Relaxed structures from a DFT study of these cases:
- the etch step (*Si)2(*SiF)SiF + F2(g) → (*Si)(*SiF)SiF2 + *SiF (F2 breaking the Si-Si back bond; doped with As; As in place of a subsurface Si, two bonds from the site) on Si(100)-(2×1), with one F on each dimer atom
- the etch step F2(g) → F (on a further Si) + F (on the site's neighbour Si), with the surface's As-Si and Si-Si parted (the first reaction of F2 near the Si-Si back bond of (*Si)2(*SiF)SiF; doped with As; As in place of a subsurface Si, two bonds from the site) on Si(100)-(2×1), with one F on each dimer atom

They can include metastable forms, forms that only their symmetry keeps from distorting, and reference structures, such as a clean host or a free molecule. Many lattices were held, and may come from another functional. Learned potentials proposed many of the starting structures, and made any amorphous part.

A slab (1 As, 8 F, 16 H and 55 Si atoms, net moment 1 μB), relaxed in r2SCAN+rVV10 with the first 32 atoms held:
80
Lattice="10.8715 0 0 0 10.8715 0 0 0 22.5" pbc="T T F"
H 0.806 0.806 6.004
H 6.24 0.804 6
H 1.912 1.912 6.004
H 7.35 1.914 6
H 3.523 3.523 6.004
H 8.957 3.522 6
H 4.63 4.63 6.004
H 10.068 4.632 6
H 0.804 6.24 6
H 6.241 6.241 6.004
H 1.914 7.35 6
H 7.348 7.348 6.004
H 3.522 8.957 6
H 8.959 8.959 6.004
H 4.632 10.068 6
H 10.066 10.066 6.004
Si 0 0 6.927
Si 5.436 0 6.927
Si 2.718 2.718 6.927
Si 8.154 2.718 6.927
Si 0 5.436 6.927
Si 5.436 5.436 6.927
Si 2.718 8.154 6.927
Si 8.154 8.154 6.927
Si 4.077 1.359 8.286
Si 9.513 1.359 8.286
Si 1.359 4.077 8.286
Si 6.795 4.077 8.286
Si 4.077 6.795 8.286
Si 9.513 6.795 8.286
Si 1.359 9.513 8.286
Si 6.795 9.513 8.286
Si 8.137 0.016 9.64
Si 5.466 2.69 9.637
Si 10.856 2.734 9.64
Si 8.181 5.406 9.637
Si 2.69 5.466 9.637
Si 0.016 8.137 9.639
Si 5.406 8.181 9.637
Si 2.735 10.855 9.64
Si 1.354 1.353 10.923
Si 4.02 4.02 10.887
Si 6.85 6.849 10.888
Si 9.517 9.516 10.923
Si 6.798 1.355 11.059
Si 9.516 4.073 11.059
Si 1.354 6.797 11.059
Si 4.075 9.515 11.059
As 5.435 5.433 12.207
Si 0 10.869 12.247
Si 2.7 2.701 12.261
Si 8.169 8.168 12.261
Si 5.437 0 12.445
Si 8.158 2.713 12.435
Si -0.001 5.435 12.446
Si 2.714 8.157 12.434
Si 9.569 1.301 13.711
Si 4.014 1.403 13.709
Si 1.403 4.014 13.711
Si 6.76 4.11 13.727
Si 4.111 6.759 13.724
Si 9.467 6.856 13.711
Si 6.858 9.467 13.71
Si 1.303 9.566 13.712
Si 2.209 0.498 14.907
Si 0.499 2.208 14.909
Si 4.915 3.214 14.883
Si 3.215 4.916 14.884
Si 7.655 5.955 14.883
Si 5.954 7.657 14.882
Si 10.371 8.662 14.909
Si 8.663 10.372 14.909
F 2.605 0.11 16.412
F 0.112 2.603 16.414
F 5.34 2.846 16.385
F 2.847 5.343 16.385
F 8.025 5.526 16.384
F 5.522 8.023 16.382
F 10.76 8.262 16.413
F 8.266 10.762 16.413

A slab (1 As, 10 F, 16 H and 55 Si atoms, net moment 1 μB), relaxed in r2SCAN+rVV10 with the first 32 atoms held:
82
Lattice="10.8715 0 0 0 10.8715 0 0 0 25" pbc="T T F"
H 0.806 0.806 6.004
H 6.24 0.804 6
H 1.912 1.912 6.004
H 7.35 1.914 6
H 3.523 3.523 6.004
H 8.957 3.522 6
H 4.63 4.63 6.004
H 10.068 4.632 6
H 0.804 6.24 6
H 6.241 6.241 6.004
H 1.914 7.35 6
H 7.348 7.348 6.004
H 3.522 8.957 6
H 8.959 8.959 6.004
H 4.632 10.068 6
H 10.066 10.066 6.004
Si 0 0 6.927
Si 5.436 0 6.927
Si 2.718 2.718 6.927
Si 8.154 2.718 6.927
Si 0 5.436 6.927
Si 5.436 5.436 6.927
Si 2.718 8.154 6.927
Si 8.154 8.154 6.927
Si 4.077 1.359 8.286
Si 9.513 1.359 8.286
Si 1.359 4.077 8.286
Si 6.795 4.077 8.286
Si 4.077 6.795 8.286
Si 9.513 6.795 8.286
Si 1.359 9.513 8.286
Si 6.795 9.513 8.286
Si 8.15 0.009 9.636
Si 5.452 2.702 9.632
Si 10.853 2.739 9.636
Si 8.177 5.406 9.64
Si 2.696 5.462 9.642
Si 0.024 8.14 9.646
Si 5.411 8.171 9.646
Si 2.743 10.835 9.649
Si 1.359 1.359 10.915
Si 4.075 4.079 10.925
Si 6.803 6.791 10.918
Si 6.786 1.346 11.022
Si 9.533 9.523 10.953
Si 9.522 4.079 11.066
Si 1.368 6.805 11.07
Si 4.07 9.485 11.093
Si 2.698 2.719 12.249
Si 0.004 0.05 12.295
As 5.305 5.575 12.328
Si 8.151 8.158 12.261
Si 8.107 2.728 12.398
Si 5.448 10.87 12.426
Si 10.868 5.465 12.45
Si 2.7 8.14 12.507
Si 6.716 4.171 13.647
Si 9.467 1.309 13.705
Si 4.048 1.44 13.666
Si 1.409 4.036 13.696
Si 9.457 6.869 13.741
Si 6.814 9.432 13.717
Si 1.287 9.594 13.748
Si 3.706 7.038 14.394
Si 0.24 2.426 14.893
Si 4.966 3.212 14.883
Si 7.62 5.947 14.893
Si 8.605 10.359 14.928
Si 2.809 -0.001 15.023
Si 3.194 4.823 15.012
Si 5.918 7.67 15.013
Si 10.354 8.683 14.955
F 2.735 7.676 15.558
F 3.998 9.942 15.573
F 2.189 0.634 16.348
F 10.666 2.92 16.345
F 5.432 2.792 16.357
F 7.992 5.471 16.377
F 8.214 10.775 16.424
F 10.709 8.31 16.469
F 2.755 4.883 16.555
F 5.896 8.079 16.565

A slab (1 As, 10 F, 16 H and 55 Si atoms, net moment 1 μB), relaxed in r2SCAN+rVV10 with the first 32 atoms held:
82
Lattice="10.8715 0 0 0 10.8715 0 0 0 25" pbc="T T F"
H 0.806 0.806 6.004
H 6.24 0.804 6
H 1.912 1.912 6.004
H 7.35 1.914 6
H 3.523 3.523 6.004
H 8.957 3.522 6
H 4.63 4.63 6.004
H 10.068 4.632 6
H 0.804 6.24 6
H 6.241 6.241 6.004
H 1.914 7.35 6
H 7.348 7.348 6.004
H 3.522 8.957 6
H 8.959 8.959 6.004
H 4.632 10.068 6
H 10.066 10.066 6.004
Si 0 0 6.927
Si 5.436 0 6.927
Si 2.718 2.718 6.927
Si 8.154 2.718 6.927
Si 0 5.436 6.927
Si 5.436 5.436 6.927
Si 2.718 8.154 6.927
Si 8.154 8.154 6.927
Si 4.077 1.359 8.286
Si 9.513 1.359 8.286
Si 1.359 4.077 8.286
Si 6.795 4.077 8.286
Si 4.077 6.795 8.286
Si 9.513 6.795 8.286
Si 1.359 9.513 8.286
Si 6.795 9.513 8.286
Si 8.15 0.009 9.637
Si 5.451 2.703 9.633
Si 10.853 2.739 9.636
Si 8.177 5.407 9.64
Si 2.696 5.462 9.643
Si 0.024 8.142 9.647
Si 5.411 8.171 9.646
Si 2.743 10.835 9.649
Si 1.359 1.359 10.914
Si 4.075 4.08 10.926
Si 6.804 6.792 10.919
Si 6.785 1.345 11.021
Si 9.533 9.525 10.955
Si 9.521 4.081 11.064
Si 1.369 6.807 11.069
Si 4.069 9.485 11.094
Si 2.697 2.719 12.25
Si 0.006 0.053 12.296
As 5.304 5.576 12.328
Si 8.151 8.159 12.262
Si 5.448 -0.001 12.425
Si 8.104 2.73 12.395
Si 10.866 5.47 12.448
Si 2.7 8.14 12.509
Si 6.715 4.172 13.647
Si 9.464 1.313 13.7
Si 4.048 1.44 13.667
Si 1.406 4.042 13.691
Si 9.456 6.871 13.742
Si 6.813 9.434 13.718
Si 1.289 9.595 13.75
Si 3.706 7.04 14.397
Si 0.21 2.459 14.897
Si 4.965 3.213 14.882
Si 7.62 5.947 14.894
Si 8.605 10.362 14.928
Si 3.192 4.825 15.01
Si 5.919 7.671 15.014
Si 10.354 8.685 14.956
Si 2.813 10.869 15.026
F 2.734 7.676 15.562
F 4.003 9.938 15.57
F 10.573 3.02 16.304
F 2.197 0.632 16.353
F 5.43 2.796 16.357
F 7.99 5.47 16.378
F 8.216 10.78 16.424
F 10.707 8.316 16.471
F 2.751 4.878 16.552
F 5.9 8.08 16.566

A slab (1 As, 10 F, 16 H and 55 Si atoms, net moment 1 μB), relaxed in r2SCAN+rVV10 with the first 32 atoms held:
82
Lattice="10.8715 0 0 0 10.8715 0 0 0 22.5" pbc="T T F"
H 0.806 0.806 6.004
H 6.24 0.804 6
H 1.912 1.912 6.004
H 7.35 1.914 6
H 3.523 3.523 6.004
H 8.957 3.522 6
H 4.63 4.63 6.004
H 10.068 4.632 6
H 0.804 6.24 6
H 6.241 6.241 6.004
H 1.914 7.35 6
H 7.348 7.348 6.004
H 3.522 8.957 6
H 8.959 8.959 6.004
H 4.632 10.068 6
H 10.066 10.066 6.004
Si 0 0 6.927
Si 5.436 0 6.927
Si 2.718 2.718 6.927
Si 8.154 2.718 6.927
Si 0 5.436 6.927
Si 5.436 5.436 6.927
Si 2.718 8.154 6.927
Si 8.154 8.154 6.927
Si 4.077 1.359 8.286
Si 9.513 1.359 8.286
Si 1.359 4.077 8.286
Si 6.795 4.077 8.286
Si 4.077 6.795 8.286
Si 9.513 6.795 8.286
Si 1.359 9.513 8.286
Si 6.795 9.513 8.286
Si 2.715 0.024 9.619
Si 8.134 0.016 9.638
Si 5.452 2.692 9.638
Si 2.69 5.456 9.638
Si 0.025 8.114 9.638
Si 5.411 8.177 9.626
Si 10.854 2.741 9.65
Si 8.202 5.395 9.651
Si 1.355 1.379 10.949
Si 3.992 3.998 10.904
Si 6.841 6.831 10.889
Si 9.516 9.496 10.897
Si 4.092 9.576 10.977
Si 6.792 1.366 11.056
Si 9.554 4.084 11.105
Si 1.358 6.772 11.077
As 5.408 5.443 12.194
Si 10.845 10.866 12.211
Si 2.699 2.699 12.342
Si 8.181 8.14 12.253
Si 2.701 8.271 12.308
Si 8.132 2.734 12.436
Si 5.435 10.862 12.426
Si 0.068 5.405 12.554
Si 4.218 7.024 13.54
Si 9.499 1.25 13.657
Si 4.012 1.336 13.735
Si 6.711 4.132 13.723
Si 9.465 6.832 13.726
Si 6.86 9.452 13.676
Si 1.27 9.559 13.661
Si 1.398 3.904 13.898
F 3.169 6.079 14.35
Si 2.166 0.432 14.917
Si 0.382 2.069 14.915
Si 7.633 5.953 14.89
Si 5.976 7.691 14.909
Si 10.364 8.652 14.893
Si 8.642 10.347 14.893
Si 5.047 3.034 14.985
Si 2.999 4.048 15.69
F 5.808 2.447 16.273
F 10.743 2.431 16.392
F 7.986 5.52 16.393
F 5.515 8.07 16.395
F 10.777 8.284 16.397
F 8.25 10.741 16.395
F 2.558 10.821 16.391
F 2.574 2.836 16.665
F 3.033 5.277 16.689
